Relaxed crystal structures

Sc4AsS2 (Cmcm), relaxed in r2SCAN:
{"group": "Cmcm", "cell": {"a": 3.698, "b": 11.968, "c": 12.138}, "sites": [["Sc", "4a", 0, 0, 0], ["Sc", "4c", 0, 0.4445, 0.25], ["Sc", "8f", 0, 0.2705, 0.6216], ["As", "4c", 0, 0.1074, 0.25], ["S", "8f", 0, 0.3648, 0.0612]]}

Sc5As4S (Immm), relaxed in r2SCAN:
{"group": "Immm", "cell": {"a": 3.839, "b": 5.425, "c": 19.173}, "sites": [["Sc", "2a", 0, 0, 0], ["Sc", "4i", 0, 0, 0.2001], ["Sc", "4i", 0, 0, 0.3998], ["As", "4j", 0.5, 0, 0.0989], ["As", "4j", 0.5, 0, 0.3014], ["S", "2d", 0.5, 0, 0.5]]}

Sc2AsS (R-3m), relaxed in r2SCAN:
{"group": "R-3m", "cell": {"a": 3.784, "c": 18.509}, "sites": [["Sc", "6c", 0, 0, 0.2496], ["As", "3a", 0, 0, 0], ["S", "3b", 0, 0, 0.5]]}

Sc3As2 (Pnma), relaxed in r2SCAN:
{"group": "Pnma", "cell": {"a": 10.419, "b": 3.827, "c": 10.317}, "sites": [["Sc", "4c", 0.0474, 0.25, 0.1333], ["Sc", "4c", 0.2243, 0.25, 0.7972], ["Sc", "4c", 0.3715, 0.25, 0.0635], ["As", "4c", 0.3134, 0.25, 0.4962], ["As", "4c", 0.4864, 0.25, 0.8219]]}

Sc6As2S (C2/m), relaxed in r2SCAN:
{"group": "C2/m", "cell": {"a": 11.254, "b": 3.751, "c": 8.665, "beta": 90.43}, "sites": [["Sc", "4i", 0.0657, 0, 0.2757], ["Sc", "4i", 0.3574, 0, 0.0586], ["Sc", "4i", 0.3571, 0, 0.4474], ["As", "4i", 0.2516, 0, 0.7507], ["S", "2a", 0, 0, 0]]}

Sc5S2 (C2/c), relaxed in r2SCAN:
{"group": "C2/c", "cell": {"a": 14.944, "b": 6.071, "c": 6.316, "beta": 97.83}, "sites": [["Sc", "4e", 0, 0.0966, 0.25], ["Sc", "8f", 0.0987, 0.4421, 0.9179], ["Sc", "8f", 0.2202, 0.1228, 0.2882], ["S", "8f", 0.1153, 0.1761, 0.5955]]}

Sc7As3 (I4/mcm), relaxed in r2SCAN:
{"group": "I4/mcm", "cell": {"a": 14.426, "c": 8.026}, "sites": [["Sc", "4a", 0, 0, 0.25], ["Sc", "4b", 0, 0.5, 0.25], ["Sc", "16k", 0.019, 0.3282, 0], ["Sc", "16k", 0.1192, 0.8745, 0], ["Sc", "16l", 0.1682, 0.6682, 0.1957], ["As", "8h", 0.2798, 0.7798, 0], ["As", "16j", 0.1944, 0, 0.25]]}
